Relaxed point defects in Ca2Bi10O17 (P1)

Each is one defect in a periodic cell, named by the atoms that it adds and removes. Nearby atoms may have rearranged, and its site needn't be the most stable one. Unless it was free, the lattice is the bulk crystal's, which may come from another functional.

One interstitial P atom (Bi30Ca6O51P, charge -2, atomic moments summing to 0.7 μB), loosely relaxed in r2SCAN+rVV10:
88
Lattice="9.9387 -5.7323 0.0359 2.6746 6.1172 9.3609 0.6345 -8.1273 9.5864" pbc="T T T"
O 7.122 -4.235 0.802
O 1.76 -1.244 0.888
O 9.736 -5.056 2.296
Bi 7.52 -4.278 2.857
Bi 1.544 -0.928 3.042
Bi 3.602 -4.119 3.062
O 3.494 -1.806 3.349
Bi 5.418 -0.998 3.291
O 5.765 -3.093 3.399
Bi 3.36 1.109 5.09
O 2.175 -1.885 5.852
O 9.247 -8.087 6.145
Bi 5.638 -6.104 6.117
Bi 0.885 -3.748 6.088
O 6.337 -1.4 6.127
Bi 8.333 -2.43 6.229
O 8.688 -0.252 6.175
Bi 6.791 0.78 6.522
Bi 4.832 -2.897 6.644
Bi 2.185 3.88 6.567
Bi 7.448 -9.205 6.657
O 6.656 -4.136 6.717
P 2.311 -0.6 6.729
Bi 9.63 -5.587 6.798
O 4.221 2.679 6.753
O 10.426 -3.543 7.005
O 3.95 -5.222 7.185
O 6.883 -7.13 7.402
O 3.257 -0.893 7.906
O 1.307 -3.639 8.146
O 8.412 -2.276 8.347
O 6.394 0.474 8.5
O 2.469 3.784 8.635
O 7.731 -9.366 8.692
O 2.018 -7.104 8.743
O 5.108 -2.839 8.702
O 9.173 -5.623 8.835
Bi 4.585 2.872 9.328
Bi 9.738 -10.402 9.415
Bi 7.173 -3.733 9.416
Ca 10.601 -3.253 9.379
Ca 6.143 -10.873 9.472
Ca 3.497 -4.297 9.541
Ca 12.185 0.193 9.509
Ca 4.819 -0.769 9.645
Ca 7.494 -7.276 9.671
Bi 3.963 -7.941 9.776
Bi 8.437 -0.165 9.773
Bi 11.164 -6.803 9.861
O 5.457 -5.749 10.074
O 2.378 0.886 10.155
O 9.532 -8.472 10.467
O 6.872 -1.786 10.506
O 6.537 2.445 10.455
O 1.609 -4.873 10.568
O 3.032 -2.058 10.645
O 10.362 -1.165 10.585
O 5.897 -8.838 10.768
O 8.939 -3.744 10.835
O 3.345 -7.278 11.782
O 5.013 0.036 11.809
O 7.779 -6.446 11.869
O 10.612 -6.385 11.934
O 7.994 0.249 11.891
O 3.859 -4.355 12.025
O 4.056 2.708 11.964
Bi 5.609 -5.713 12.181
Bi 2.914 0.921 12.2
O 9.287 -10.576 12.459
Bi 1.589 -5.643 12.463
Bi 9.466 -8.235 12.587
Bi 8.942 -4.678 12.634
O 6.706 -3.881 12.645
Bi 6.833 -1.52 12.605
O 11.113 -3.49 12.66
Bi 3.395 -2.459 12.691
Bi 10.702 -1.462 12.666
O 11.442 -8.898 13.311
O 8.823 -2.086 13.422
O 4.551 -2.871 15.448
Bi 10.823 -6.669 15.623
Bi 6.39 -3.94 15.685
O 6.85 -1.71 15.892
O 11.831 -4.68 16.111
Bi 4.963 -0.717 16.099
O 9.16 -5.841 16.701
O 11.989 -7.756 16.943
O 6.73 -3.994 17.811

One interstitial P atom (Bi30Ca6O51P, atomic moments summing to 0.7 μB), loosely relaxed in r2SCAN+rVV10:
88
Lattice="9.9387 -5.7323 0.0359 2.6746 6.1172 9.3609 0.6345 -8.1273 9.5864" pbc="T T T"
O 7.155 -4.311 0.755
O 1.684 -1.261 0.888
O 9.764 -5.108 2.31
Bi 7.561 -4.311 2.808
Bi 1.539 -0.98 3.001
Bi 3.65 -4.257 3.056
Bi 5.497 -1.049 3.249
O 5.753 -3.119 3.282
O 3.518 -1.461 3.905
Bi 3.639 0.941 5.195
O 9.073 -8.093 6.084
Bi 5.536 -6.143 6.111
O 6.391 -1.311 6.136
Bi 0.908 -3.463 6.214
Bi 8.425 -2.444 6.228
O 4.052 2.73 6.424
O 1.277 -1.036 6.461
O 8.844 -0.211 6.543
Bi 2.168 4.014 6.491
O 6.797 -4.16 6.576
Bi 4.927 -2.844 6.569
Bi 6.939 0.815 6.605
Bi 7.422 -9.382 6.671
Bi 9.087 -5.778 6.695
O 10.21 -3.804 6.761
O 3.895 -5.168 7.129
P 2.361 -0.139 7.235
O 6.864 -7.098 7.385
O 3.52 -1.117 7.651
O 1.285 -3.566 8.268
O 8.478 -2.386 8.35
O 2.434 3.774 8.523
O 5.217 -2.895 8.63
O 6.458 0.63 8.596
O 7.785 -9.46 8.699
O 2.016 -6.937 8.845
O 9.229 -5.908 8.755
Ca 10.671 -3.445 9.147
Ca 3.445 -4.277 9.33
Bi 4.593 2.85 9.423
Ca 6.142 -10.924 9.478
Bi 7.201 -3.761 9.496
Ca 12.185 0.167 9.504
Bi 9.807 -10.443 9.612
Ca 7.518 -7.376 9.629
Ca 4.871 -0.819 9.592
Bi 8.525 -0.268 9.713
Bi 3.952 -7.856 9.796
Bi 11.198 -6.872 9.865
O 5.16 -5.815 10.058
O 2.466 0.826 10.204
O 6.941 -1.776 10.43
O 9.551 -8.464 10.492
O 10.401 -1.236 10.551
O 6.458 2.732 10.577
O 1.743 -4.785 10.708
O 9.103 -3.838 10.701
O 3.164 -2.189 10.653
O 5.853 -8.845 10.757
O 5.095 0.115 11.72
O 3.319 -7.305 11.849
O 7.777 -6.503 11.768
O 7.939 0.259 11.854
O 10.622 -6.419 11.956
O 4.032 2.759 11.972
Bi 5.596 -5.742 12.134
O 6.698 -3.88 12.128
O 9.289 -10.59 12.217
Bi 2.93 0.93 12.24
Bi 8.959 -4.732 12.516
Bi 6.805 -1.576 12.527
Bi 9.443 -8.235 12.591
Bi 1.646 -5.663 12.55
Bi 10.665 -1.554 12.635
O 3.808 -4.49 12.679
O 11.085 -3.579 12.695
Bi 3.346 -2.475 12.736
O 8.759 -2.163 13.318
O 11.38 -8.899 13.36
O 4.508 -2.821 15.53
Bi 10.897 -6.651 15.571
Bi 6.35 -3.885 15.657
O 11.942 -4.606 15.91
O 6.763 -1.687 15.971
Bi 4.831 -0.667 16.164
O 9.293 -5.698 16.644
O 12.248 -7.594 16.838
O 6.68 -4.129 17.721

One interstitial P atom (Bi30Ca6O51P, charge +2, atomic moments summing to 0.7 μB), loosely relaxed in r2SCAN+rVV10:
88
Lattice="9.9387 -5.7323 0.0359 2.6746 6.1172 9.3609 0.6345 -8.1273 9.5864" pbc="T T T"
O 7.16 -4.365 0.646
O 1.873 -1.314 0.896
O 9.784 -5.107 2.147
Bi 7.646 -4.293 2.691
Bi 1.596 -1.086 2.997
Bi 3.771 -4.277 3.166
Bi 5.386 -1.013 3.314
O 5.955 -3.016 3.461
O 3.482 -1.709 3.883
Bi 7.594 -2.482 5.792
O 8.404 -0.239 5.93
O 8.898 -7.917 5.974
O 1.208 -1.057 5.991
Bi 5.534 -6.006 6.102
Bi 0.756 -3.332 6.052
O 5.859 -1.281 6.131
Bi 2.795 0.437 6.145
Bi 10.596 -1.76 6.239
O 6.228 -3.996 6.579
Bi 6.732 0.899 6.579
O 4.124 2.529 6.635
Bi 7.293 -9.11 6.718
Bi 9.383 -5.704 6.728
Bi 4.306 -2.678 6.809
Bi 2.255 -6.683 6.854
P 3.126 3.705 6.88
O 11.141 -4.279 7.178
O 3.87 -5.313 7.31
O 6.772 -6.943 7.477
O 3.543 -0.715 7.695
O 8.414 -2.648 7.796
O 1.248 -3.465 8.084
O 2.807 3.77 8.392
O 6.536 0.683 8.63
O 7.781 -9.328 8.701
O 9.446 -6.139 8.72
O 5.029 -2.825 8.737
O 2.01 -7.091 8.814
Bi 7.17 -3.732 9.2
Ca 12.191 0.18 9.337
Ca 6.264 -10.881 9.455
Bi 9.845 -10.368 9.506
Ca 10.956 -3.447 9.49
Ca 4.882 -0.733 9.646
Bi 8.603 -0.19 9.621
Bi 4.909 2.75 9.577
Ca 7.575 -7.257 9.721
Bi 11.392 -7.001 9.707
Ca 3.761 -4.347 9.826
Bi 4.044 -7.93 9.858
O 2.798 0.76 10.081
O 5.527 -5.834 10.347
O 7.018 -1.859 10.324
O 9.704 -8.415 10.396
O 10.51 -1.226 10.37
O 8.972 -3.975 10.503
O 1.764 -4.805 10.579
O 6.735 2.681 10.684
O 5.865 -8.894 10.799
O 3.273 -2.137 10.896
O 8.115 0.22 11.736
O 10.763 -6.393 11.79
O 5.227 0.109 11.804
O 3.38 -7.376 11.926
O 9.366 -10.599 12.016
O 7.906 -6.598 12
O 11.278 -3.464 12.015
O 4.276 2.664 11.952
Bi 3.031 0.842 12.154
Bi 1.683 -5.771 12.399
Bi 5.719 -5.799 12.431
Bi 9.099 -4.678 12.421
O 3.878 -4.541 12.351
Bi 6.978 -1.615 12.44
Bi 9.576 -8.153 12.513
Bi 10.808 -1.492 12.468
O 6.825 -3.973 12.655
Bi 3.574 -2.567 12.924
O 8.966 -2.233 13.15
O 11.576 -8.782 13.706
Bi 10.722 -6.457 15.441
Bi 6.674 -3.836 15.741
O 6.72 -1.707 15.711
O 11.711 -4.452 15.789
O 4.581 -3.173 15.955
O 9.051 -5.711 16.562
O 11.76 -7.709 16.749
O 6.889 -3.997 17.833

One interstitial Cl atom (Bi30Ca6ClO51, charge -1), relaxed in r2SCAN+rVV10:
88
Lattice="9.9387 -5.7323 0.0359 2.6746 6.1172 9.3609 0.6345 -8.1273 9.5864" pbc="T T T"
O 7.089 -4.316 0.717
O 1.851 -1.279 0.943
O 9.804 -5.033 2.154
Bi 7.687 -4.206 2.742
Bi 1.627 -0.952 3.05
Bi 3.69 -4.194 3.135
Bi 5.453 -0.971 3.336
O 5.91 -2.991 3.36
O 3.526 -1.569 3.929
Cl 10.245 -3.877 5.073
O 8.785 -8.009 5.928
Bi 0.707 -3.322 5.997
Bi 7.945 -2.306 6.036
O 1.151 -1.129 6.02
O 6.062 -1.204 6.146
Bi 5.526 -5.962 6.158
O 8.526 -0.132 6.22
Bi 2.729 0.487 6.31
O 3.897 2.694 6.469
O 6.479 -3.97 6.606
Bi 6.769 1.011 6.611
Bi 2.084 4.067 6.609
Bi 7.163 -9.235 6.693
Bi 4.528 -2.605 6.739
Bi 2.222 -6.724 6.781
Bi 9.293 -5.839 6.885
O 3.891 -5.278 7.374
O 6.673 -7.049 7.491
O 11.168 -4.703 7.712
O 3.667 -0.761 7.694
O 8.613 -2.523 8.047
O 10.987 -8.993 8.077
O 6.468 0.774 8.624
O 2.518 3.844 8.637
O 7.643 -9.354 8.701
O 2.094 -7.471 8.655
O 5.199 -2.747 8.692
O 9.179 -6.14 8.929
Bi 9.74 -10.291 9.343
Bi 7.24 -3.721 9.27
Bi 4.659 2.877 9.36
Ca 6.127 -10.911 9.505
Ca 12.185 0.22 9.464
Ca 3.82 -4.261 9.645
Ca 10.895 -3.316 9.627
Bi 11.292 -6.816 9.655
Ca 4.883 -0.672 9.667
Bi 8.575 -0.157 9.74
Bi 4.015 -7.97 9.755
Ca 7.438 -7.319 9.761
O 1.805 -5.008 10.066
O 2.775 0.875 10.178
O 5.572 -5.78 10.267
O 9.724 -8.404 10.393
O 6.982 -1.839 10.423
O 3.176 -2.099 10.624
O 10.403 -1.104 10.563
O 6.492 2.694 10.621
O 8.949 -3.872 10.676
O 5.865 -8.917 10.833
O 3.431 -7.311 11.807
O 10.706 -6.352 11.819
O 8.026 0.277 11.822
O 9.382 -10.536 11.911
O 5.14 0.148 11.875
O 7.832 -6.519 11.995
Bi 1.774 -5.622 12.062
O 4.001 -4.338 12.07
O 11.219 -3.381 12.144
Bi 2.997 0.955 12.243
O 4.167 2.783 12.205
Bi 5.666 -5.758 12.359
Bi 9.605 -8.201 12.493
Bi 9.051 -4.717 12.525
Bi 6.952 -1.589 12.545
Bi 10.783 -1.419 12.647
Bi 3.487 -2.413 12.676
O 6.814 -3.957 12.755
O 11.546 -8.879 13.27
O 8.931 -2.13 13.308
O 4.315 -2.807 15.407
Bi 10.783 -6.581 15.558
Bi 6.163 -3.898 15.599
O 6.667 -1.669 15.579
O 11.665 -4.504 15.846
O 9.143 -5.705 16.643
O 11.957 -7.602 16.932
O 6.701 -4.014 17.728

One interstitial Cl atom (Bi30Ca6ClO51, charge +1), loosely relaxed in r2SCAN+rVV10:
88
Lattice="9.9387 -5.7323 0.0359 2.6746 6.1172 9.3609 0.6345 -8.1273 9.5864" pbc="T T T"
O 7.024 -4.364 0.525
O 1.74 -1.235 0.862
O 9.725 -5.035 2.084
Bi 7.515 -4.366 2.585
Bi 3.689 -4.223 3.042
Bi 1.555 -1.007 2.982
O 5.802 -3.087 3.236
Bi 5.416 -1.042 3.207
O 3.48 -1.618 3.801
Cl 9.141 -5.111 5.085
O 6.338 -1.31 5.898
O 9.144 -8.123 6.011
Bi 2.869 0.617 6.014
Bi 0.995 -3.517 6.097
Bi 8.234 -2.327 6.084
Bi 5.758 -5.977 6.155
O 1.637 -1.386 6.357
O 3.979 2.596 6.361
Bi 4.641 -2.546 6.5
O 8.555 -0.143 6.536
Bi 2.161 3.997 6.531
Bi 7.443 -9.452 6.638
O 6.522 -3.853 6.587
Bi 6.589 0.814 6.623
Bi 2.364 -6.733 6.701
O 4.002 -5.183 7.121
Bi 9.754 -6.258 7.236
O 4.292 -0.32 7.223
O 11.261 -4.527 7.377
O 7.012 -6.691 7.606
O 8.557 -2.611 8.146
O 1.309 -3.667 8.173
O 4.978 -2.724 8.561
O 2.522 3.784 8.554
O 7.77 -9.395 8.664
O 2.088 -6.916 8.737
O 6.546 0.738 8.678
Bi 6.907 -3.76 9.058
Ca 3.437 -4.352 9.338
Ca 6.083 -10.918 9.371
Ca 12.238 0.2 9.373
Bi 4.622 2.877 9.38
Bi 9.796 -10.43 9.549
Ca 10.828 -3.407 9.459
O 9.261 -5.383 9.622
Ca 4.826 -0.656 9.585
Bi 8.527 -0.254 9.579
Bi 3.952 -7.868 9.785
Ca 7.444 -7.339 9.772
Bi 11.365 -6.952 9.98
O 5.258 -5.742 10.244
O 2.694 0.639 10.165
O 6.873 -1.913 10.321
O 9.569 -8.442 10.434
O 10.426 -1.195 10.447
O 8.849 -4.25 10.498
O 6.468 2.793 10.58
O 5.854 -8.859 10.712
O 1.714 -4.751 10.669
O 3.185 -2.256 10.672
O 7.918 0.225 11.71
O 3.327 -7.305 11.836
O 5.077 0.125 11.764
O 11.083 -3.583 11.949
O 7.788 -6.605 11.99
O 10.823 -6.606 12.02
O 4.057 2.782 11.994
O 9.255 -10.629 12.085
Bi 2.979 0.944 12.248
Bi 5.501 -5.795 12.337
Bi 6.827 -1.603 12.408
Bi 1.606 -5.721 12.465
O 6.759 -4.033 12.544
Bi 10.731 -1.604 12.482
Bi 9.447 -8.326 12.564
Bi 8.871 -4.778 12.59
O 3.805 -4.482 12.641
Bi 3.278 -2.493 12.802
O 8.814 -2.351 12.918
O 11.36 -9.027 13.429
Bi 10.739 -6.709 15.532
Bi 6.295 -3.918 15.619
O 4.455 -2.841 15.551
O 11.825 -4.659 15.768
O 6.865 -1.715 15.786
O 9.173 -5.534 16.459
O 12.021 -7.725 16.832
O 6.637 -4.062 17.712

One interstitial Cl atom (Bi30Ca6ClO51, atomic moments summing to 0.9 μB), loosely relaxed in r2SCAN+rVV10:
88
Lattice="9.9387 -5.7323 0.0359 2.6746 6.1172 9.3609 0.6345 -8.1273 9.5864" pbc="T T T"
O 7.077 -4.302 0.718
O 1.849 -1.274 0.966
O 9.792 -5.005 2.16
Bi 7.628 -4.22 2.747
Bi 3.677 -4.195 3.137
Bi 1.614 -0.952 3.078
O 5.899 -2.979 3.349
Bi 5.456 -0.956 3.346
O 3.521 -1.521 3.941
Cl 10.488 -3.848 4.953
O 8.809 -7.974 5.947
Bi 0.728 -3.296 6.006
Bi 8.006 -2.318 6.047
O 1.196 -1.103 6.006
Bi 5.523 -5.955 6.15
O 6.13 -1.231 6.161
O 8.567 -0.14 6.21
Bi 2.815 0.482 6.318
O 3.935 2.708 6.543
O 6.51 -3.975 6.604
Bi 6.801 0.993 6.608
Bi 2.11 4.063 6.642
Bi 7.165 -9.186 6.689
Bi 4.572 -2.622 6.737
Bi 2.213 -6.737 6.762
Bi 9.369 -5.777 6.848
O 3.884 -5.27 7.362
O 6.658 -7.051 7.487
O 11.206 -4.644 7.656
O 3.677 -0.797 7.719
O 10.971 -8.955 8.1
O 8.661 -2.533 8.054
O 2.084 -7.479 8.643
O 6.479 0.772 8.623
O 7.616 -9.331 8.71
O 5.216 -2.766 8.699
O 2.52 3.855 8.673
O 9.209 -6.148 8.866
Bi 9.66 -10.262 9.272
Bi 7.247 -3.732 9.258
Bi 4.646 2.887 9.338
Ca 6.1 -10.898 9.517
Ca 12.167 0.233 9.469
Ca 3.824 -4.279 9.619
Ca 10.889 -3.326 9.63
Ca 7.432 -7.278 9.746
Bi 11.29 -6.85 9.672
Ca 4.891 -0.683 9.678
Bi 8.568 -0.166 9.733
Bi 3.972 -7.978 9.754
O 1.772 -4.997 10.024
O 2.773 0.859 10.191
O 5.591 -5.708 10.269
O 9.669 -8.402 10.389
O 7.004 -1.845 10.419
O 3.192 -2.148 10.616
O 10.403 -1.101 10.575
O 6.468 2.699 10.627
O 8.949 -3.92 10.676
O 5.845 -8.877 10.851
O 3.34 -7.24 11.822
O 8.022 0.285 11.818
O 9.398 -10.57 11.943
O 10.714 -6.411 11.865
O 5.137 0.134 11.895
O 7.821 -6.523 11.995
Bi 1.697 -5.6 11.985
O 3.865 -4.442 12.125
O 11.197 -3.409 12.159
Bi 2.996 0.948 12.258
O 4.153 2.783 12.26
Bi 5.657 -5.77 12.354
Bi 9.545 -8.209 12.485
Bi 9.037 -4.718 12.539
Bi 6.94 -1.582 12.541
Bi 3.412 -2.474 12.669
Bi 10.776 -1.441 12.65
O 6.759 -3.957 12.769
O 11.484 -9.074 13.111
O 8.919 -2.144 13.31
O 4.329 -2.818 15.392
Bi 10.802 -6.552 15.579
Bi 6.187 -3.888 15.603
O 6.671 -1.663 15.571
O 11.687 -4.48 15.91
O 9.153 -5.706 16.654
O 11.981 -7.581 16.936
O 6.7 -3.961 17.753

One interstitial Li atom (Bi30Ca6LiO51, charge +1), loosely relaxed in r2SCAN+rVV10:
88
Lattice="9.9387 -5.7323 0.0359 2.6746 6.1172 9.3609 0.6345 -8.1273 9.5864" pbc="T T T"
O 7.062 -4.298 0.724
O 1.803 -1.203 0.851
O 3.901 -3.265 1.301
O 9.76 -5.076 2.243
Bi 7.579 -4.295 2.763
Bi 1.586 -0.994 2.966
Bi 3.689 -4.249 3.085
Bi 5.475 -1.021 3.236
O 5.831 -3.067 3.359
O 3.527 -1.535 3.864
Bi 2.967 0.508 5.759
O 8.986 -7.988 6.115
Bi 5.579 -6.103 6.106
Bi 0.844 -3.402 6.126
Bi 8.156 -2.387 6.065
O 6.315 -1.313 6.113
O 1.407 -1.161 6.095
O 8.641 -0.218 6.312
O 3.899 2.576 6.397
O 6.526 -3.979 6.514
Bi 4.699 -2.697 6.55
Bi 6.834 0.913 6.637
Bi 2.087 3.909 6.604
Bi 7.344 -9.289 6.708
Bi 9.602 -5.761 6.692
O 3.908 -5.206 7.111
O 11.346 -4.349 7.062
O 3.96 -0.281 7.385
O 6.624 -7.12 7.563
O 8.649 -2.675 8.099
O 1.305 -3.585 8.178
Li 2.933 1.318 8.233
O 5.033 -2.778 8.581
O 2.472 3.658 8.624
O 7.816 -9.439 8.708
O 9.434 -6.061 8.717
O 6.593 0.769 8.682
O 2.092 -6.925 8.787
Bi 7.099 -3.754 9.239
Ca 6.16 -10.874 9.429
Ca 3.475 -4.313 9.357
Bi 9.824 -10.451 9.548
Ca 4.893 -0.724 9.547
Ca 12.298 0.151 9.463
Bi 4.793 2.922 9.469
Ca 10.658 -3.297 9.607
Ca 7.601 -7.324 9.653
Bi 11.306 -7.006 9.742
Bi 8.59 -0.136 9.68
Bi 4.04 -7.769 9.798
O 2.609 0.768 10.012
O 5.228 -5.711 10.259
O 6.929 -1.853 10.317
O 9.647 -8.461 10.413
O 8.801 -3.984 10.62
O 10.43 -1.106 10.573
O 5.891 -8.813 10.747
O 1.755 -4.785 10.678
O 3.271 -2.23 10.694
O 5.099 0.196 11.671
O 3.342 -7.268 11.848
O 10.71 -6.447 11.795
O 7.956 0.276 11.755
O 7.771 -6.529 11.871
O 11.127 -3.463 12.044
O 4.121 2.779 11.966
O 9.294 -10.587 12.113
Bi 2.958 0.941 12.1
Bi 5.553 -5.795 12.34
Bi 6.871 -1.627 12.44
Bi 9.52 -8.202 12.523
Bi 1.654 -5.665 12.507
Bi 8.903 -4.736 12.499
O 6.707 -3.971 12.601
Bi 10.745 -1.512 12.618
O 3.805 -4.523 12.719
Bi 3.39 -2.491 12.767
O 8.839 -2.196 13.185
O 11.417 -8.916 13.334
Bi 10.858 -6.66 15.591
Bi 6.194 -3.934 15.623
O 6.682 -1.682 15.585
O 4.376 -2.861 15.733
O 11.807 -4.549 15.813
Bi 4.874 -0.627 16.103
O 9.201 -5.738 16.61
O 11.981 -7.661 17.002
O 6.739 -4.064 17.697

One interstitial Li atom (Bi30Ca6LiO51, charge -1), loosely relaxed in r2SCAN+rVV10:
88
Lattice="9.9387 -5.7323 0.0359 2.6746 6.1172 9.3609 0.6345 -8.1273 9.5864" pbc="T T T"
O 7.074 -4.234 0.774
O 1.796 -1.166 0.92
O 9.794 -5.1 2.331
Bi 7.513 -4.315 2.823
Bi 1.584 -0.899 3.048
Bi 3.681 -4.175 3.107
Bi 5.553 -0.986 3.249
O 5.789 -3.11 3.409
O 3.569 -1.574 3.815
Bi 3.526 0.673 5.296
O 8.915 -8.085 5.898
O 6.324 -1.357 5.992
Bi 0.823 -3.4 6.136
Bi 8.153 -2.436 6.096
Bi 5.586 -6.028 6.163
O 8.602 -0.24 6.186
O 1.464 -1.347 6.411
O 3.926 2.573 6.457
O 6.53 -3.981 6.647
Bi 4.599 -2.512 6.557
Bi 6.783 0.87 6.627
Bi 7.328 -9.315 6.687
Bi 9.846 -5.684 6.709
Bi 2.071 3.799 6.672
O 3.853 -5.233 7.138
O 4.072 -0.332 7.157
O 11.156 -4.169 7.443
O 6.55 -7.193 7.571
Li 2.838 0.881 8.024
O 1.269 -3.649 8.215
O 8.539 -2.486 8.167
O 4.953 -2.706 8.587
O 7.815 -9.441 8.703
O 9.411 -6.235 8.662
O 6.551 0.672 8.671
O 2.53 3.774 8.689
O 2.008 -6.898 8.776
Bi 7.046 -3.676 9.239
Ca 3.418 -4.303 9.342
Ca 6.127 -10.851 9.434
Bi 9.802 -10.494 9.518
Ca 12.271 0.2 9.51
Bi 4.683 2.952 9.488
Ca 7.587 -7.336 9.629
Ca 10.713 -3.27 9.582
Ca 4.872 -0.697 9.614
Bi 11.243 -7.081 9.747
Bi 8.576 -0.127 9.68
Bi 4.009 -7.773 9.81
O 2.728 0.695 9.966
O 5.179 -5.667 10.157
O 6.939 -1.787 10.357
O 9.618 -8.522 10.456
O 8.837 -4.055 10.512
O 10.417 -1.084 10.579
O 6.551 2.805 10.629
O 5.845 -8.757 10.739
O 1.718 -4.816 10.71
O 3.266 -2.273 10.756
O 7.772 -6.532 11.844
O 10.675 -6.446 11.776
O 5.116 0.154 11.755
O 7.973 0.316 11.776
O 3.383 -7.25 11.894
O 4.073 2.765 11.931
O 11.13 -3.493 11.991
Bi 2.976 0.908 12.077
Bi 5.576 -5.731 12.242
O 9.281 -10.601 12.32
Bi 8.927 -4.722 12.426
O 6.739 -3.9 12.474
Bi 6.899 -1.568 12.487
Bi 9.499 -8.208 12.569
Bi 1.602 -5.626 12.581
Bi 10.809 -1.536 12.622
Bi 3.395 -2.483 12.83
O 3.819 -4.511 12.859
O 8.888 -2.189 13.177
O 11.411 -8.9 13.373
Bi 10.83 -6.691 15.644
Bi 6.188 -3.889 15.643
O 6.653 -1.673 15.557
O 4.34 -2.875 15.775
O 11.794 -4.605 15.935
Bi 4.847 -0.619 16.092
O 9.167 -5.788 16.659
O 11.845 -7.739 17.091
O 6.7 -4.021 17.71

One interstitial Li atom (Bi30Ca6LiO51, atomic moments summing to 0.7 μB), loosely relaxed in r2SCAN+rVV10:
88
Lattice="9.9387 -5.7323 0.0359 2.6746 6.1172 9.3609 0.6345 -8.1273 9.5864" pbc="T T T"
O 7.045 -4.279 0.735
O 1.807 -1.18 0.868
O 9.756 -5.074 2.238
Bi 7.549 -4.287 2.777
Bi 1.558 -0.929 3.005
Bi 3.674 -4.188 3.111
Bi 5.471 -0.989 3.269
O 5.811 -3.073 3.404
O 3.505 -1.624 3.778
Bi 3.089 0.511 5.653
O 8.988 -8.002 6.072
Bi 5.584 -6.07 6.114
Bi 0.853 -3.411 6.122
Bi 8.15 -2.402 6.065
O 6.318 -1.322 6.122
O 1.464 -1.237 6.143
O 8.626 -0.226 6.282
O 3.906 2.569 6.384
O 6.514 -3.969 6.549
Bi 4.664 -2.635 6.576
Bi 6.812 0.903 6.632
Bi 2.09 3.866 6.605
Bi 7.35 -9.28 6.698
Bi 9.711 -5.748 6.663
O 3.892 -5.211 7.115
O 11.4 -4.347 7.06
O 3.953 -0.337 7.38
O 6.618 -7.116 7.56
O 8.659 -2.67 8.098
O 1.304 -3.615 8.183
Li 2.959 1.257 8.198
O 5.019 -2.776 8.601
O 2.474 3.655 8.629
O 7.812 -9.422 8.703
O 9.465 -6.047 8.691
O 6.572 0.74 8.675
O 2.068 -6.914 8.782
Bi 7.09 -3.747 9.228
Ca 6.154 -10.849 9.428
Ca 3.465 -4.321 9.355
Ca 12.295 0.146 9.462
Bi 4.773 2.937 9.499
Bi 9.823 -10.459 9.553
Ca 7.607 -7.306 9.646
Ca 10.659 -3.319 9.595
Ca 4.886 -0.722 9.57
Bi 11.309 -7.017 9.738
Bi 8.583 -0.124 9.678
Bi 4.032 -7.776 9.799
O 2.635 0.746 10.005
O 5.239 -5.684 10.237
O 6.934 -1.847 10.321
O 9.638 -8.464 10.411
O 8.794 -3.999 10.61
O 10.426 -1.114 10.555
O 6.585 2.821 10.645
O 1.747 -4.782 10.681
O 3.269 -2.238 10.71
O 5.874 -8.775 10.763
O 5.105 0.18 11.703
O 3.352 -7.246 11.847
O 10.704 -6.446 11.78
O 7.971 0.284 11.754
O 7.778 -6.529 11.876
O 4.105 2.769 11.944
O 11.122 -3.479 12.027
O 9.279 -10.583 12.122
Bi 2.968 0.926 12.101
Bi 5.551 -5.783 12.326
Bi 6.88 -1.594 12.446
Bi 9.501 -8.194 12.521
Bi 1.637 -5.65 12.524
Bi 8.903 -4.72 12.501
O 6.712 -3.955 12.618
Bi 10.767 -1.519 12.599
O 3.801 -4.519 12.748
Bi 3.386 -2.485 12.784
O 8.856 -2.192 13.176
O 11.412 -8.915 13.334
Bi 10.844 -6.665 15.598
Bi 6.203 -3.921 15.627
O 6.679 -1.677 15.578
O 4.372 -2.869 15.748
O 11.794 -4.562 15.829
Bi 4.867 -0.626 16.098
O 9.189 -5.747 16.622
O 11.956 -7.673 17.011
O 6.731 -4.054 17.707
